Relaxed point defects in MgS (F-43m)

Each is one defect in a periodic cell, named by the atoms that it adds and removes. Nearby atoms may have rearranged, and its site needn't be the most stable one. Unless it was free, the lattice is the bulk crystal's, which may come from another functional.

Ag in place of one Mg atom (AgMg26S27, charge +3), relaxed in HSE06:
54
Lattice="-8.4942 0 8.4942 0 8.4942 8.4942 -8.4942 8.4942 0" pbc="T T T"
Mg -5.498 5.489 0.286
Mg -5.51 2.772 2.789
Mg -0.177 2.755 2.751
Mg -8.379 5.581 2.919
Mg -5.579 8.376 2.922
S -4.118 4.199 4.214
S -9.894 9.818 4.249
S -7.003 7.02 4.285
Mg -0.302 5.267 5.255
Mg -5.494 0.303 5.516
Mg -8.385 2.914 5.591
Mg -5.529 5.618 5.643
Mg -5.712 11.271 5.616
Mg -11.332 5.68 5.671
Mg -8.439 8.433 5.677
Mg -11.251 11.27 5.677
S -7.011 4.27 7.041
S -9.892 7.052 7.053
S -4.087 7.057 7.063
S -7.015 9.843 7.063
S -12.672 9.913 7.13
S -9.82 12.692 7.098
Mg -5.572 2.925 8.409
Mg -8.448 5.671 8.442
Mg -5.585 8.431 8.434
S -16.059 8.492 8.477
Mg -11.214 8.481 8.489
Mg -8.408 11.226 8.482
Mg -11.339 14.008 8.48
Ag -1.434 8.588 8.569
S -9.913 4.236 9.805
S -7.027 7.072 9.844
S -4.043 9.806 9.808
S -12.687 7.109 9.895
S -15.445 9.85 9.862
S -9.863 9.911 9.905
S -12.742 12.706 9.941
S -7.044 12.648 9.954
S -10.071 15.351 10.129
Mg -8.419 8.484 11.233
Mg -5.701 5.641 11.271
Mg -11.272 5.655 11.264
Mg -11.27 11.315 11.302
Mg -11.414 16.892 11.495
S -15.602 12.584 12.565
S -9.847 7.091 12.671
S -12.754 9.941 12.671
S -7.054 9.946 12.663
S -9.926 12.753 12.754
S -12.902 15.524 12.842
Mg -11.367 8.464 13.99
S -10.109 10.13 15.322
S -12.912 12.843 15.492
Mg -11.442 11.492 16.877

Ag in place of one Mg atom (AgMg26S27, charge +2, atomic moments summing to 0.7 μB), relaxed in HSE06:
54
Lattice="-8.4942 0 8.4942 0 8.4942 8.4942 -8.4942 8.4942 0" pbc="T T T"
Mg -5.638 5.713 0.272
Mg -0.09 2.626 2.623
Mg -5.619 2.824 2.836
Mg -8.47 5.621 2.924
Mg -5.504 8.356 2.914
S -4.148 4.22 4.228
S -9.884 9.814 4.178
S -7.016 7.046 4.253
Mg -0.266 5.215 5.208
Mg -8.478 2.925 5.624
Mg -5.581 5.631 5.644
Mg -11.221 11.284 5.612
Mg -5.692 11.288 5.646
Mg -5.637 0.277 5.732
Mg -11.406 5.707 5.703
Mg -8.457 8.446 5.652
S -7.021 4.246 7.055
S -9.884 7.051 7.053
S -4.177 7.06 7.063
S -12.57 9.939 7.099
S -7.055 9.868 7.058
S -9.822 12.717 7.074
S -15.633 8.217 8.214
Mg -5.5 2.917 8.373
Ag -1.117 8.446 8.421
Mg -3.009 11.428 8.432
Mg -8.46 5.647 8.452
Mg -11.168 8.504 8.508
Mg -5.636 8.459 8.467
Mg -8.413 11.279 8.499
Mg -11.344 14.065 8.47
S -15.276 9.66 9.666
S -9.895 4.173 9.807
S -12.578 7.09 9.929
S -7.064 7.063 9.873
S -9.844 9.945 9.943
S -4.238 9.889 9.895
S -12.737 12.723 9.935
S -7.089 12.74 9.959
S -10.087 15.38 10.103
Mg -11.234 5.6 11.281
Mg -5.686 5.657 11.291
Mg -8.421 8.499 11.288
Mg -11.283 11.339 11.335
Mg -11.482 16.927 11.426
S -15.581 12.514 12.505
S -9.842 7.07 12.707
S -12.745 9.934 12.703
S -7.094 9.955 12.75
S -9.975 12.797 12.792
S -12.966 15.592 12.889
Mg -11.361 8.465 14.056
S -10.123 10.12 15.359
S -12.973 12.891 15.574

Ag in place of one Mg atom (AgMg26S27, atomic moments summing to 0.7 μB), relaxed in HSE06:
54
Lattice="-8.4942 0 8.4942 0 8.4942 8.4942 -8.4942 8.4942 0" pbc="T T T"
Mg -5.652 5.638 0.056
Mg -2.803 0.012 2.807
Mg -2.832 5.661 2.831
Mg -8.442 5.63 2.851
S -4.241 4.234 4.243
S -7.065 7.082 4.248
S -9.894 9.905 4.234
Mg -0.058 5.635 5.648
Mg -5.688 0.027 5.688
Mg -8.503 2.854 5.664
Mg -11.326 5.671 5.668
Mg -5.652 5.66 5.656
Mg -8.485 8.49 5.661
Mg -11.334 11.292 5.65
S -7.071 4.264 7.073
S -9.908 7.087 7.078
S -4.242 7.082 7.066
S -12.751 9.908 7.094
S -7.07 9.91 7.073
S -9.919 12.7 7.069
Mg -2.843 5.634 8.447
Ag -8.501 0.021 8.503
Mg -11.314 2.845 8.475
Mg -5.668 2.851 8.509
Mg -8.492 5.664 8.494
Mg -11.325 8.491 8.502
Mg -5.656 8.49 8.486
Mg -8.494 11.302 8.495
S -9.911 4.258 9.911
S -12.742 7.086 9.921
S -7.076 7.088 9.909
S -9.919 9.914 9.92
S -4.229 9.905 9.894
S -7.068 12.7 9.919
S -12.732 12.767 9.914
S -9.888 15.479 9.899
S -15.518 9.969 9.963
Mg -8.478 2.848 11.321
Mg -5.666 5.671 11.327
Mg -14.155 8.516 11.33
Mg -8.501 8.491 11.326
Mg -11.331 11.335 11.333
Mg -5.646 11.293 11.333
S -9.923 7.084 12.739
S -12.742 9.926 12.744
S -7.091 9.909 12.748
S -9.914 12.767 12.734
S -12.745 15.599 12.746
S -15.572 12.768 12.757
Mg -11.325 8.517 14.155
Mg -14.153 11.333 14.156
S -9.951 9.969 15.511
S -12.756 12.767 15.575
S -15.599 15.497 15.592

Ag in place of one Mg atom (AgMg26S27, charge -1), relaxed in HSE06:
54
Lattice="-8.4942 0 8.4942 0 8.4942 8.4942 -8.4942 8.4942 0" pbc="T T T"
S -4.245 4.245 4.247
S -9.914 9.914 4.246
S -7.075 7.072 4.251
Mg -5.663 5.661 5.666
Mg -8.493 8.493 5.652
Mg -11.322 11.319 5.667
S -7.074 4.249 7.075
S -9.911 7.076 7.075
S -4.248 7.072 7.076
S -12.742 9.912 7.076
S -7.075 9.913 7.077
S -9.914 12.741 7.074
Ag -8.497 0.06 8.489
Mg -8.495 5.65 8.496
Mg -11.335 8.492 8.495
Mg -5.65 8.493 8.495
Mg -14.169 11.311 8.513
Mg -8.494 11.335 8.495
Mg -11.305 14.173 8.515
S -9.914 4.246 9.916
S -12.739 7.074 9.914
S -7.076 7.077 9.911
S -9.913 9.913 9.913
S -4.245 9.913 9.915
S -12.74 12.745 9.898
S -7.073 12.739 9.914
S -15.503 9.972 9.981
S -9.953 15.522 9.958
Mg -11.322 5.663 11.324
Mg -14.166 8.506 11.318
Mg -8.495 8.491 11.336
Mg -16.968 11.311 11.315
Mg -11.335 11.338 11.336
Mg -5.664 11.319 11.325
Mg -14.145 14.147 11.337
Mg -8.511 14.171 11.308
Mg -11.305 16.964 11.306
S -9.913 7.073 12.741
S -12.741 9.905 12.741
S -7.074 9.912 12.741
S -15.583 12.746 12.743
S -9.898 12.745 12.74
S -12.741 15.589 12.741
Mg -14.146 11.337 14.147
Mg -11.337 14.146 14.146
Mg -11.317 8.507 14.167
Mg -8.51 11.312 14.168
Mg -16.968 14.173 14.177
Mg -14.176 16.965 14.177
S -9.981 9.976 15.5
S -15.525 15.522 15.527
S -12.743 12.745 15.584
Mg -11.314 11.312 16.97
Mg -14.175 14.173 16.971

Ag in place of one Mg atom (AgMg26S27, charge +1, atomic moments summing to 1.4 μB), relaxed in HSE06:
54
Lattice="-8.4942 0 8.4942 0 8.4942 8.4942 -8.4942 8.4942 0" pbc="T T T"
Mg -5.635 5.653 0.062
Mg -2.817 5.617 2.818
Mg -2.853 0.083 2.86
Mg -8.428 5.65 2.869
Mg -5.594 8.427 2.903
Mg -8.5 11.325 2.861
S -4.246 4.233 4.248
S -7.064 7.067 4.284
S -9.895 9.912 4.27
Mg -5.64 0.084 5.635
Mg -0.065 5.654 5.632
Mg -2.894 8.44 5.596
Mg -5.672 5.617 5.682
Mg -11.316 5.675 5.673
Mg -8.485 8.487 5.689
Mg -11.32 11.33 5.671
Mg -5.67 11.329 5.672
S -7.094 4.203 7.093
S -9.905 7.073 7.086
S -4.273 7.073 7.069
S -12.725 9.911 7.092
S -7.076 9.92 7.079
S -9.903 12.745 7.087
Mg -2.854 5.658 8.433
Ag -8.499 0.167 8.491
Mg -8.494 5.652 8.493
Mg -11.306 8.488 8.502
Mg -5.681 8.49 8.488
Mg -14.134 11.321 8.491
Mg -8.491 11.315 8.496
Mg -2.852 11.322 8.488
S -9.895 4.204 9.894
S -12.712 7.067 9.92
S -7.085 7.075 9.902
S -9.912 9.922 9.908
S -4.258 9.913 9.895
S -7.082 12.745 9.906
S -12.729 12.765 9.912
S -9.896 15.588 9.917
S -15.487 9.862 10.007
Mg -5.672 5.678 11.315
Mg -8.502 8.492 11.302
Mg -11.318 11.327 11.319
Mg -5.664 11.328 11.319
S -9.921 7.071 12.707
S -12.745 9.94 12.739
S -7.092 9.915 12.721
S -9.916 12.767 12.727
S -12.742 15.588 12.741
S -15.569 12.766 12.752
Mg -8.498 11.325 14.128
S -9.996 9.875 15.475
S -12.754 12.767 15.569
S -15.578 15.59 15.575
